Relaxed structures from a DFT study of Cl on S's site beside Cl on S's site across the layer in free-standing monolayer 2H-MoS2

They can include metastable forms and reference structures, such as a clean host or a free molecule. Learned potentials proposed many of the starting structures, and made any amorphous part.

A slab (Cl2Mo36S70, charge -1, net moment 1 μB), relaxed in r2SCAN+rVV10:
108
Lattice="19.0338 0 0 -9.5169 16.4837 0 0 0 19" pbc="T T F"
Cl 0 1.851 7.58
S 3.162 1.85 7.939
S 6.341 1.832 7.943
S 9.517 1.829 7.946
S 12.692 1.832 7.943
S 15.872 1.85 7.938
S 4.771 4.585 7.942
S 7.933 4.578 7.945
S 11.1 4.578 7.945
S 14.262 4.585 7.942
S -3.171 7.323 7.939
S 0 7.293 7.946
S 3.171 7.323 7.939
S 6.344 7.33 7.946
S 9.517 7.327 7.947
S 12.69 7.33 7.946
S -4.756 10.075 7.945
S -1.584 10.064 7.947
S 1.584 10.064 7.947
S 4.756 10.075 7.945
S 7.926 10.074 7.946
S 11.107 10.074 7.946
S -6.346 12.826 7.938
S -3.176 12.823 7.948
S 0 12.818 7.947
S 3.176 12.823 7.948
S 6.346 12.826 7.939
S 9.517 12.809 7.942
S -4.781 15.578 7.946
S -1.592 15.568 7.948
S 1.592 15.569 7.947
S 4.78 15.578 7.946
S -1.606 4.522 7.976
S 1.606 4.522 7.976
S -7.986 15.591 7.97
S 7.986 15.591 7.97
Mo 3.154 0.019 9.501
Mo 6.333 0.002 9.501
Mo 9.517 -0.001 9.501
Mo 12.7 0.002 9.501
Mo 15.879 0.019 9.5
Mo -0.001 0.201 9.501
Mo 1.528 2.638 9.5
Mo 17.506 2.637 9.498
Mo 7.93 2.744 9.501
Mo 11.104 2.744 9.501
Mo 4.771 2.764 9.5
Mo 14.263 2.764 9.5
Mo 0 5.46 9.5
Mo 3.201 5.501 9.5
Mo 6.351 5.498 9.501
Mo 9.517 5.494 9.501
Mo 12.682 5.498 9.501
Mo 15.833 5.501 9.5
Mo -4.753 8.243 9.501
Mo -1.582 8.226 9.5
Mo 1.582 8.226 9.5
Mo 4.753 8.243 9.501
Mo 7.929 8.244 9.501
Mo 11.105 8.244 9.501
Mo -6.339 10.996 9.501
Mo -3.171 10.987 9.501
Mo 0 10.984 9.501
Mo 3.171 10.987 9.501
Mo 6.339 10.996 9.501
Mo 9.517 10.984 9.501
Mo -4.767 13.743 9.501
Mo -1.588 13.736 9.501
Mo 1.587 13.736 9.501
Mo 4.767 13.743 9.501
Mo 7.94 13.706 9.501
Mo 11.094 13.706 9.501
S -1.605 4.521 11.023
S 1.605 4.522 11.024
S -7.986 15.591 11.031
S 7.986 15.591 11.031
S 6.341 1.832 11.058
S 9.517 1.829 11.056
S 12.693 1.832 11.058
S 3.162 1.85 11.062
S 15.873 1.851 11.061
S 4.771 4.585 11.059
S 7.933 4.578 11.057
S 11.1 4.578 11.057
S 14.263 4.585 11.059
S -3.171 7.322 11.062
S 0 7.292 11.055
S 3.17 7.323 11.062
S 6.344 7.33 11.056
S 9.517 7.327 11.055
S 12.69 7.33 11.056
S -4.756 10.075 11.056
S -1.584 10.063 11.054
S 1.584 10.063 11.054
S 4.756 10.075 11.057
S 7.926 10.074 11.055
S 11.107 10.074 11.055
S -6.346 12.826 11.063
S -3.176 12.823 11.054
S 0 12.818 11.055
S 3.176 12.823 11.054
S 6.346 12.826 11.063
S 9.517 12.809 11.059
S -4.781 15.578 11.056
S -1.592 15.568 11.054
S 1.592 15.569 11.054
S 4.781 15.578 11.055
Cl 0.001 1.848 11.42

A slab (Cl2Mo36S70, charge -1, net moment 3 μB), relaxed in r2SCAN+rVV10:
108
Lattice="19.0338 0 0 -9.5169 16.4837 0 0 0 19" pbc="T T F"
Cl 0.017 1.842 7.673
S 3.176 1.842 7.939
S 6.348 1.829 7.939
S 9.519 1.829 7.943
S 12.691 1.83 7.943
S 15.865 1.844 7.947
S 1.598 4.572 7.942
S 4.766 4.583 7.937
S 7.934 4.578 7.941
S 11.103 4.578 7.943
S 14.27 4.582 7.945
S -3.171 7.326 7.941
S 0 7.318 7.941
S 3.173 7.329 7.939
S 6.346 7.328 7.941
S 9.518 7.326 7.943
S 12.69 7.327 7.943
S -4.756 10.074 7.943
S -1.585 10.073 7.943
S 1.586 10.073 7.942
S 4.758 10.075 7.943
S 7.931 10.073 7.943
S 11.105 10.072 7.943
S -6.343 12.821 7.941
S -3.171 12.821 7.942
S 0.001 12.82 7.943
S 3.173 12.822 7.943
S 6.345 12.821 7.943
S 9.517 12.813 7.944
S -7.949 15.565 7.95
S -4.766 15.571 7.941
S -1.586 15.566 7.942
S 1.588 15.567 7.943
S 4.767 15.572 7.945
S 7.947 15.564 7.949
S -1.597 4.562 7.952
Mo -0.005 0.026 9.502
Mo 3.167 0.006 9.495
Mo 15.869 0.005 9.5
Mo -1.574 2.727 9.505
Mo 1.579 2.736 9.483
Mo 7.932 2.746 9.497
Mo 11.103 2.745 9.499
Mo 4.768 2.754 9.492
Mo 14.267 2.755 9.501
Mo 0.002 5.487 9.496
Mo 3.185 5.499 9.493
Mo 6.349 5.496 9.495
Mo 9.517 5.493 9.498
Mo 12.687 5.496 9.5
Mo 15.849 5.5 9.5
Mo -4.756 8.243 9.498
Mo -1.581 8.241 9.498
Mo 1.583 8.241 9.496
Mo 4.759 8.243 9.497
Mo 7.931 8.241 9.498
Mo 11.104 8.242 9.499
Mo -6.342 10.989 9.498
Mo -3.17 10.989 9.498
Mo 0.001 10.989 9.498
Mo 3.172 10.989 9.498
Mo 6.343 10.989 9.499
Mo 9.518 10.985 9.499
Mo -4.756 13.739 9.497
Mo -1.586 13.736 9.498
Mo 1.587 13.736 9.498
Mo 4.758 13.739 9.5
Mo 7.934 13.722 9.5
Mo 11.101 13.721 9.499
Mo -3.174 16.48 9.496
Mo 0.001 16.482 9.498
Mo 3.175 16.48 9.5
S 3.169 1.846 11.045
S -1.596 4.566 11.046
S 1.598 4.564 11.042
S 4.764 4.581 11.049
S -7.947 15.565 11.046
S 6.344 1.83 11.052
S 9.517 1.829 11.053
S 12.688 1.83 11.056
S 15.862 1.843 11.055
S 7.931 4.578 11.052
S 11.102 4.578 11.055
S 14.27 4.583 11.056
S -3.17 7.328 11.056
S 0.001 7.316 11.052
S 3.172 7.325 11.052
S 6.345 7.326 11.053
S 9.517 7.325 11.053
S 12.69 7.328 11.054
S -4.756 10.074 11.054
S -1.584 10.072 11.053
S 1.586 10.072 11.053
S 4.757 10.073 11.053
S 7.93 10.071 11.054
S 11.106 10.072 11.054
S -6.342 12.821 11.055
S -3.171 12.821 11.053
S 0 12.82 11.053
S 3.172 12.821 11.054
S 6.344 12.82 11.057
S 9.518 12.813 11.056
S -4.766 15.573 11.051
S -1.587 15.567 11.053
S 1.587 15.567 11.054
S 4.767 15.572 11.055
S 7.946 15.564 11.052
Cl -0.01 1.831 11.327

A slab (Cl2Mo36S70, charge -1, net moment 1 μB), relaxed in r2SCAN+rVV10:
108
Lattice="19.0338 0 0 -9.5169 16.4837 0 0 0 19" pbc="T T F"
S 3.253 1.802 7.877
S 6.369 1.82 7.944
S 9.519 1.828 7.944
S 12.67 1.834 7.946
S 15.808 1.849 7.929
Cl -0.06 1.865 7.873
S -1.638 4.621 7.932
S 4.752 4.568 7.95
S 7.924 4.578 7.943
S 11.087 4.585 7.945
S 14.243 4.596 7.944
S -3.188 7.35 7.946
S -0.007 7.323 7.942
S 3.163 7.305 7.945
S 6.338 7.322 7.947
S 9.506 7.333 7.945
S 12.675 7.338 7.946
S -4.759 10.083 7.945
S -1.582 10.074 7.943
S 1.589 10.064 7.947
S 4.755 10.066 7.945
S 7.928 10.08 7.947
S 11.099 10.084 7.945
S -6.332 12.825 7.948
S -3.154 12.814 7.942
S 0.011 12.813 7.944
S 3.178 12.817 7.946
S 6.343 12.824 7.943
S 9.52 12.835 7.949
S -7.883 15.557 7.921
S -4.727 15.558 7.945
S -1.566 15.557 7.942
S 1.592 15.563 7.944
S 4.761 15.574 7.947
S 1.569 4.51 7.997
S 7.953 15.582 7.97
Mo 3.224 0.022 9.5
Mo 15.844 0.035 9.501
Mo 1.754 2.59 9.5
Mo 4.774 2.714 9.5
Mo 7.94 2.745 9.5
Mo 11.09 2.752 9.5
Mo 14.249 2.756 9.501
Mo 17.302 2.836 9.5
Mo -0.064 5.504 9.5
Mo 3.165 5.475 9.5
Mo 6.34 5.487 9.5
Mo 9.505 5.5 9.5
Mo 12.666 5.507 9.5
Mo 15.83 5.519 9.5
Mo -1.584 8.249 9.5
Mo 1.58 8.23 9.5
Mo 4.752 8.232 9.5
Mo 7.923 8.247 9.5
Mo 11.092 8.251 9.5
Mo 14.262 8.257 9.5
Mo -6.344 10.995 9.5
Mo -3.164 10.99 9.5
Mo 0.005 10.984 9.5
Mo 3.174 10.985 9.5
Mo 6.34 10.99 9.5
Mo 9.516 11 9.5
Mo -4.731 13.729 9.5
Mo -1.572 13.729 9.5
Mo 1.594 13.732 9.5
Mo 4.76 13.74 9.5
Mo 7.928 13.734 9.5
Mo -7.912 13.751 9.5
Mo -9.423 16.447 9.5
Mo -3.144 16.469 9.5
Mo 0.009 16.478 9.5
Mo 3.169 16.481 9.5
S 1.57 4.51 11.003
S 7.953 15.582 11.032
S 3.252 1.801 11.123
S 6.369 1.82 11.056
S 9.518 1.828 11.057
S 12.67 1.834 11.055
S 15.808 1.849 11.072
Cl -0.06 1.866 11.127
S -1.638 4.622 11.069
S 4.752 4.568 11.051
S 7.924 4.578 11.057
S 11.087 4.585 11.056
S 14.243 4.596 11.057
S -3.188 7.35 11.055
S -0.007 7.323 11.059
S 3.163 7.305 11.055
S 6.338 7.322 11.054
S 9.506 7.333 11.055
S 12.675 7.338 11.055
S -4.759 10.083 11.055
S -1.582 10.074 11.058
S 1.589 10.064 11.054
S 4.755 10.066 11.055
S 7.928 10.08 11.054
S 11.099 10.084 11.055
S -6.332 12.825 11.053
S -3.154 12.814 11.059
S 0.011 12.813 11.057
S 3.178 12.817 11.055
S 6.343 12.823 11.058
S 9.52 12.835 11.052
S -7.883 15.558 11.079
S -4.727 15.558 11.055
S -1.566 15.557 11.059
S 1.592 15.562 11.057
S 4.761 15.574 11.055

A slab (Cl2Mo36S70, charge -1, net moment 1 μB), relaxed in HSE06:
108
Lattice="18.902 0 0 -9.451 16.3696 0 0 0 19" pbc="T T F"
Cl 0.005 1.839 7.602
S 3.147 1.833 7.946
S 15.757 1.832 7.948
S 3.15 7.274 7.95
S -6.303 12.734 7.947
S 6.303 12.734 7.947
S 6.299 1.819 7.953
S 9.451 1.815 7.955
S 12.604 1.819 7.954
S -1.593 4.503 7.985
S 1.593 4.505 7.983
S 7.879 4.545 7.954
S 11.024 4.545 7.954
S 4.738 4.553 7.951
S 14.165 4.552 7.953
S -3.15 7.273 7.951
S 0 7.252 7.954
S 6.3 7.278 7.955
S 9.451 7.275 7.956
S 12.602 7.278 7.955
S -4.723 10.005 7.954
S -1.573 9.996 7.956
S 1.573 9.996 7.956
S 4.723 10.005 7.954
S 7.871 10 7.955
S 11.031 10 7.955
S -3.154 12.733 7.957
S 0 12.73 7.956
S 3.154 12.734 7.957
S 9.451 12.712 7.951
S -7.933 15.48 7.982
S -4.745 15.467 7.954
S -1.58 15.46 7.956
S 1.581 15.46 7.957
S 4.746 15.467 7.955
S 7.933 15.481 7.983
Mo 3.137 0.013 9.501
Mo 6.291 0 9.502
Mo 9.451 -0.002 9.502
Mo 12.611 0 9.502
Mo 15.766 0.013 9.502
Mo 0.001 0.205 9.501
Mo 1.537 2.636 9.499
Mo 17.364 2.638 9.505
Mo 4.737 2.743 9.501
Mo 7.876 2.725 9.502
Mo 11.026 2.725 9.502
Mo 14.166 2.742 9.503
Mo 0 5.436 9.502
Mo 3.178 5.463 9.501
Mo 6.308 5.459 9.502
Mo 9.451 5.455 9.502
Mo 12.595 5.458 9.502
Mo 15.725 5.463 9.503
Mo -4.722 8.186 9.502
Mo -1.572 8.173 9.502
Mo 1.572 8.173 9.502
Mo 4.722 8.186 9.502
Mo 7.874 8.184 9.502
Mo 11.028 8.184 9.502
Mo -6.295 10.917 9.502
Mo -3.149 10.911 9.502
Mo 0 10.909 9.502
Mo 3.149 10.911 9.502
Mo 6.295 10.917 9.502
Mo 9.451 10.902 9.502
Mo -4.734 13.646 9.502
Mo -1.576 13.64 9.502
Mo 1.576 13.64 9.502
Mo 4.734 13.646 9.502
Mo 7.888 13.601 9.502
Mo 11.014 13.602 9.502
S 9.451 1.815 11.049
S -1.593 4.505 11.022
S 1.594 4.503 11.019
S 7.879 4.545 11.05
S 6.3 7.278 11.049
S 9.451 7.275 11.048
S 12.602 7.278 11.049
S -4.723 10.005 11.05
S -1.573 9.996 11.048
S 1.573 9.996 11.047
S 4.723 10.005 11.05
S 7.871 10 11.048
S 11.031 10.001 11.049
S -3.154 12.734 11.046
S 0 12.73 11.048
S 3.154 12.734 11.047
S -7.933 15.481 11.02
S -4.745 15.467 11.049
S -1.581 15.46 11.047
S 1.581 15.46 11.048
S 4.746 15.467 11.05
S 7.934 15.48 11.02
S 3.145 1.832 11.055
S 6.298 1.819 11.05
S 12.604 1.818 11.051
S 15.755 1.832 11.057
S 11.023 4.545 11.05
S 4.738 4.553 11.051
S 14.165 4.552 11.053
S -3.15 7.274 11.054
S 0 7.252 11.05
S 3.15 7.274 11.053
S -6.303 12.734 11.056
S 6.303 12.734 11.056
S 9.451 12.712 11.052
Cl -0.004 1.839 11.398

A slab (Cl2Mo36S70, charge -1, net moment 3 μB), relaxed in HSE06:
108
Lattice="18.902 0 0 -9.451 16.3696 0 0 0 19" pbc="T T F"
Cl 0.106 1.873 7.624
S 3.193 1.801 7.93
S 1.581 4.593 7.931
S 6.319 1.811 7.963
S 9.46 1.816 7.982
S 12.611 1.818 7.998
S 15.775 1.829 8.033
S -1.592 4.513 8.022
S 7.886 4.547 7.974
S 11.033 4.546 7.991
S 14.178 4.547 8.008
S 4.739 4.555 7.952
S -3.152 7.269 7.997
S -0.01 7.281 7.977
S 3.153 7.295 7.963
S 6.306 7.283 7.973
S 9.456 7.277 7.986
S 12.604 7.274 7.995
S -4.726 10.003 7.993
S -1.578 10.004 7.988
S 1.573 10.01 7.979
S 4.727 10.012 7.981
S 7.878 10.008 7.989
S 11.028 10.004 7.994
S -6.306 12.732 7.995
S -3.151 12.729 7.988
S 0.001 12.732 7.985
S 3.153 12.737 7.988
S 6.304 12.738 7.995
S 9.452 12.731 8.004
S -4.726 15.449 7.976
S -7.914 15.46 8.016
S -1.57 15.455 7.979
S 1.581 15.46 7.988
S 4.734 15.465 8.002
S 7.896 15.473 8.029
Mo 1.593 2.737 9.397
Mo 4.738 2.73 9.492
Mo 7.879 2.726 9.521
Mo 11.025 2.726 9.537
Mo 0 5.462 9.519
Mo 3.159 5.467 9.492
Mo 6.304 5.458 9.512
Mo 9.451 5.455 9.53
Mo 12.598 5.458 9.546
Mo -4.724 8.187 9.543
Mo -1.574 8.188 9.536
Mo 1.574 8.188 9.52
Mo 4.725 8.188 9.521
Mo 7.875 8.184 9.53
Mo 11.027 8.184 9.539
Mo -6.298 10.913 9.542
Mo -3.149 10.914 9.538
Mo 0 10.914 9.532
Mo 3.149 10.914 9.53
Mo 6.298 10.913 9.536
Mo 9.451 10.908 9.544
Mo -4.723 13.641 9.535
Mo -1.574 13.641 9.531
Mo 1.574 13.641 9.534
Mo 4.723 13.641 9.543
Mo -6.297 16.367 9.517
Mo -3.149 16.366 9.52
Mo 0 16.367 9.53
Mo 3.15 16.366 9.544
Mo -0.008 0.014 9.605
Mo 14.165 2.733 9.559
Mo 17.327 2.721 9.618
Mo 15.742 5.465 9.559
Mo 7.875 13.626 9.556
Mo 11.027 13.627 9.555
Mo 6.296 16.365 9.564
S 3.121 1.845 11.017
S 1.584 4.508 11.017
S 4.721 4.544 11.044
S 6.291 1.822 11.06
S 9.443 1.817 11.077
S 12.588 1.816 11.094
S 15.722 1.821 11.118
S 7.868 4.545 11.068
S 11.018 4.546 11.085
S -1.573 4.569 11.102
S 14.166 4.554 11.102
S -3.149 7.287 11.094
S 0.009 7.272 11.074
S 3.149 7.266 11.06
S 6.296 7.27 11.068
S 9.446 7.272 11.08
S 12.599 7.279 11.09
S -4.722 10.006 11.088
S -1.571 10.006 11.083
S 1.576 10 11.074
S 4.721 9.998 11.076
S 7.871 9.996 11.084
S 11.028 10 11.089
S -6.291 12.728 11.093
S -3.147 12.735 11.083
S -0.001 12.731 11.08
S 3.145 12.727 11.083
S 6.293 12.722 11.093
S 9.452 12.719 11.099
S 7.871 15.433 11.112
S -7.864 15.454 11.094
S -4.726 15.469 11.073
S -1.579 15.462 11.075
S 1.569 15.457 11.083
S 4.716 15.453 11.1
Cl -0.114 1.759 11.376

A slab (Cl2Mo36S70, charge -1, net moment 1 μB), relaxed in HSE06:
108
Lattice="18.902 0 0 -9.451 16.3696 0 0 0 19" pbc="T T F"
S 3.251 1.772 7.877
S 15.686 1.839 7.935
Cl -0.061 1.862 7.902
S -1.639 4.605 7.937
S -0.012 7.28 7.947
S -1.571 10.007 7.949
S -3.129 12.724 7.949
S -7.813 15.445 7.928
S -4.677 15.44 7.95
S -1.548 15.446 7.948
S 1.583 15.453 7.949
S 6.332 1.803 7.952
S 9.453 1.813 7.95
S 12.576 1.821 7.951
S 1.544 4.473 8.013
S 4.713 4.532 7.959
S 7.866 4.545 7.951
S 11.005 4.555 7.952
S 14.136 4.568 7.952
S -3.172 7.307 7.953
S 3.137 7.25 7.953
S 6.289 7.268 7.955
S 9.436 7.283 7.953
S 12.582 7.291 7.953
S -4.728 10.016 7.951
S 1.579 9.994 7.955
S 4.722 9.996 7.953
S 7.871 10.01 7.954
S 11.02 10.016 7.952
S -6.285 12.732 7.953
S 0.015 12.724 7.951
S 3.158 12.728 7.953
S 6.302 12.737 7.951
S 9.455 12.749 7.957
S 4.726 15.467 7.952
S 7.899 15.484 7.979
Mo 3.225 0.004 9.5
Mo 15.725 0.041 9.499
Mo 1.772 2.547 9.5
Mo 4.749 2.686 9.5
Mo 7.888 2.724 9.5
Mo 11.011 2.732 9.499
Mo 14.138 2.739 9.499
Mo 17.166 2.832 9.499
Mo 3.137 5.435 9.5
Mo 6.292 5.445 9.5
Mo -0.083 5.477 9.5
Mo 9.434 5.462 9.5
Mo 12.571 5.473 9.499
Mo 15.71 5.492 9.499
Mo -1.578 8.2 9.5
Mo 1.568 8.173 9.5
Mo 4.714 8.174 9.5
Mo 7.864 8.189 9.5
Mo 11.01 8.197 9.499
Mo 14.158 8.205 9.499
Mo -6.3 10.919 9.5
Mo -3.142 10.914 9.5
Mo 0.006 10.909 9.5
Mo 3.153 10.908 9.5
Mo 6.296 10.915 9.5
Mo 9.449 10.925 9.499
Mo -4.695 13.629 9.5
Mo -1.555 13.632 9.5
Mo 1.585 13.636 9.499
Mo 4.729 13.645 9.499
Mo 7.874 13.646 9.499
Mo -7.85 13.651 9.499
Mo -9.338 16.329 9.499
Mo -3.111 16.351 9.5
Mo 0.013 16.362 9.5
Mo 3.145 16.368 9.499
S 6.333 1.803 11.048
S 9.454 1.813 11.049
S 12.577 1.821 11.047
S 1.544 4.473 10.987
S 4.713 4.531 11.042
S 7.866 4.545 11.049
S 11.005 4.554 11.047
S 14.136 4.568 11.047
S -3.172 7.307 11.047
S 3.137 7.25 11.047
S 6.289 7.269 11.045
S 9.436 7.283 11.047
S 12.582 7.291 11.046
S -4.728 10.016 11.048
S 1.579 9.994 11.045
S 4.722 9.996 11.046
S 7.871 10.011 11.045
S 11.02 10.016 11.047
S -6.285 12.732 11.046
S 0.015 12.724 11.049
S 3.158 12.728 11.046
S 6.302 12.738 11.048
S 9.455 12.749 11.042
S -4.677 15.44 11.05
S 1.583 15.453 11.049
S 4.726 15.467 11.046
S 7.899 15.484 11.02
S 3.25 1.772 11.123
S 15.686 1.839 11.063
Cl -0.062 1.861 11.097
S -1.639 4.604 11.062
S -0.012 7.28 11.053
S -1.571 10.008 11.05
S -3.129 12.724 11.051
S -7.813 15.445 11.071
S -1.547 15.446 11.052

A slab (Cl2Mo36S70, charge -1, net moment 1 μB), relaxed in HSE06:
108
Lattice="18.902 0 0 -9.451 16.3696 0 0 0 19" pbc="T T F"
Cl 0.069 2.007 7.592
S 3.196 1.794 7.928
S 1.591 4.604 7.916
S 4.741 4.555 7.946
S 6.32 1.809 7.961
S 9.459 1.815 7.976
S 12.607 1.816 7.982
S 15.775 1.818 8.004
S -1.614 4.492 8.007
S 7.883 4.548 7.97
S 11.023 4.548 7.98
S 14.16 4.556 7.98
S -3.157 7.282 7.974
S -0.014 7.276 7.963
S 3.155 7.298 7.96
S 6.305 7.287 7.975
S 9.452 7.284 7.987
S 12.597 7.287 7.989
S -4.729 10.011 7.993
S -1.579 10.006 7.986
S 1.573 10.009 7.98
S 4.729 10.017 7.987
S 7.879 10.016 8
S 11.022 10.015 8.003
S -6.313 12.74 8.009
S -3.154 12.731 7.991
S 0.002 12.732 7.986
S 3.158 12.738 7.995
S 6.311 12.746 8.014
S 9.45 12.743 8.033
S -4.733 15.449 7.986
S -1.571 15.454 7.979
S 1.584 15.459 7.987
S 4.745 15.466 8.009
S -7.941 15.479 8.069
S 7.915 15.486 8.066
Mo 1.596 2.741 9.379
Mo 3.151 0 9.534
Mo 9.452 -0.001 9.527
Mo 12.604 0.002 9.54
Mo -1.47 2.608 9.52
Mo 4.738 2.73 9.488
Mo 7.879 2.727 9.517
Mo 11.027 2.725 9.527
Mo 14.156 2.753 9.531
Mo -0.006 5.448 9.493
Mo 3.16 5.467 9.486
Mo 6.303 5.458 9.51
Mo 9.448 5.457 9.526
Mo 12.591 5.463 9.531
Mo 15.712 5.476 9.531
Mo -4.722 8.19 9.536
Mo -1.578 8.18 9.525
Mo 1.569 8.181 9.515
Mo 4.723 8.189 9.522
Mo 7.873 8.187 9.534
Mo 11.024 8.189 9.539
Mo -6.298 10.914 9.549
Mo -3.149 10.914 9.538
Mo -0.001 10.912 9.531
Mo 3.147 10.913 9.535
Mo 6.297 10.914 9.548
Mo -4.722 13.64 9.544
Mo -1.573 13.641 9.532
Mo 1.575 13.641 9.536
Mo -3.147 16.368 9.521
Mo 15.754 0.004 9.574
Mo 9.45 10.912 9.56
Mo -7.869 13.63 9.586
Mo 4.724 13.644 9.554
Mo 7.87 13.633 9.588
Mo 9.428 16.349 9.705
S 3.117 1.855 11.012
S -1.581 4.486 11.021
S 1.578 4.506 10.999
S 4.72 4.544 11.041
S 6.293 1.825 11.057
S 9.448 1.82 11.071
S 12.6 1.826 11.082
S 15.764 1.858 11.079
S 7.869 4.545 11.064
S 11.018 4.546 11.075
S 14.16 4.556 11.08
S -0.002 7.248 11.059
S -3.147 7.279 11.087
S 3.144 7.263 11.057
S 6.293 7.267 11.069
S 9.447 7.271 11.079
S 12.6 7.279 11.082
S -4.718 10.001 11.089
S -1.571 9.996 11.078
S 1.57 9.991 11.074
S 4.716 9.995 11.083
S 7.868 9.994 11.095
S 11.03 9.997 11.097
S -6.279 12.72 11.108
S -3.142 12.732 11.086
S -0.001 12.729 11.08
S 3.141 12.728 11.089
S 6.282 12.717 11.111
S 9.453 12.715 11.124
S -7.83 15.437 11.144
S -4.718 15.471 11.08
S -1.575 15.464 11.074
S 1.571 15.462 11.08
S 4.713 15.468 11.104
S 7.832 15.419 11.17
Cl -0.075 1.73 11.408

A slab (Cl2Mo36S70, charge -2), relaxed in r2SCAN+rVV10:
108
Lattice="19.0338 0 0 -9.5169 16.4837 0 0 0 19" pbc="T T F"
Cl 0.068 1.867 7.486
S 3.231 1.831 7.68
S 6.369 1.825 7.749
S 1.613 4.624 7.685
S 4.784 4.593 7.73
S 3.178 7.349 7.749
S 9.528 1.825 7.783
S 12.698 1.821 7.798
S 15.895 1.835 7.839
S 7.946 4.579 7.769
S 11.112 4.575 7.792
S 14.275 4.577 7.803
S -3.166 7.312 7.781
S -0.012 7.306 7.763
S 6.352 7.339 7.77
S 9.525 7.331 7.787
S 12.698 7.33 7.794
S -4.754 10.075 7.788
S -1.587 10.068 7.784
S 1.582 10.075 7.776
S 4.758 10.085 7.784
S 7.932 10.084 7.792
S 11.111 10.079 7.794
S -6.353 12.832 7.78
S -3.176 12.82 7.784
S 0.001 12.82 7.786
S 3.176 12.829 7.799
S 6.339 12.833 7.798
S 9.515 12.823 7.803
S -8.052 15.612 7.85
S -4.779 15.565 7.76
S -1.585 15.562 7.775
S 1.596 15.566 7.798
S 4.783 15.581 7.822
S 7.954 15.598 7.845
S -1.61 4.45 7.853
Mo 1.614 2.753 9.136
Mo 3.157 0.043 9.292
Mo 6.334 0.001 9.314
Mo 7.93 2.744 9.324
Mo 11.105 2.739 9.347
Mo 4.77 2.753 9.274
Mo 0.026 5.456 9.296
Mo 3.184 5.5 9.274
Mo 6.351 5.498 9.311
Mo 9.519 5.494 9.337
Mo 12.69 5.499 9.35
Mo -4.743 8.245 9.345
Mo -1.583 8.228 9.334
Mo 1.582 8.23 9.316
Mo 4.755 8.242 9.324
Mo 7.931 8.244 9.337
Mo 11.109 8.246 9.345
Mo -6.333 11.001 9.345
Mo -3.169 10.99 9.34
Mo -0.001 10.985 9.337
Mo 3.166 10.985 9.34
Mo 6.337 10.995 9.348
Mo -4.767 13.744 9.333
Mo -1.589 13.736 9.336
Mo 1.581 13.733 9.349
Mo -0.005 16.48 9.34
Mo 12.69 -0.001 9.365
Mo 15.864 0.004 9.403
Mo -0.11 0.216 9.422
Mo 17.564 2.542 9.424
Mo 14.246 2.761 9.366
Mo 15.843 5.503 9.357
Mo 9.522 10.989 9.35
Mo 4.758 13.737 9.365
Mo 7.927 13.703 9.365
Mo 11.103 13.717 9.356
S 3.106 1.88 10.804
S 1.597 4.49 10.8
S 4.751 4.574 10.841
S 6.321 1.835 10.864
S 9.504 1.829 10.892
S 12.677 1.83 10.921
S 15.839 1.861 10.946
S -1.569 4.506 10.863
S 7.922 4.576 10.879
S 11.098 4.579 10.898
S 14.27 4.588 10.912
S -3.157 7.327 10.909
S 0.01 7.277 10.866
S 3.164 7.301 10.865
S 6.338 7.319 10.879
S 9.516 7.326 10.892
S 12.697 7.334 10.9
S -4.75 10.078 10.899
S -1.581 10.063 10.892
S 1.58 10.052 10.885
S 4.75 10.062 10.892
S 7.929 10.07 10.899
S 11.114 10.076 10.9
S -6.335 12.834 10.909
S -3.178 12.829 10.891
S -0.009 12.815 10.896
S 3.162 12.811 10.905
S 6.337 12.811 10.922
S 9.523 12.814 10.912
S 7.949 15.537 10.941
S -7.983 15.621 10.861
S -4.794 15.6 10.864
S -1.607 15.573 10.884
S 1.573 15.564 10.905
S 4.753 15.565 10.938
Cl -0.222 1.708 11.514
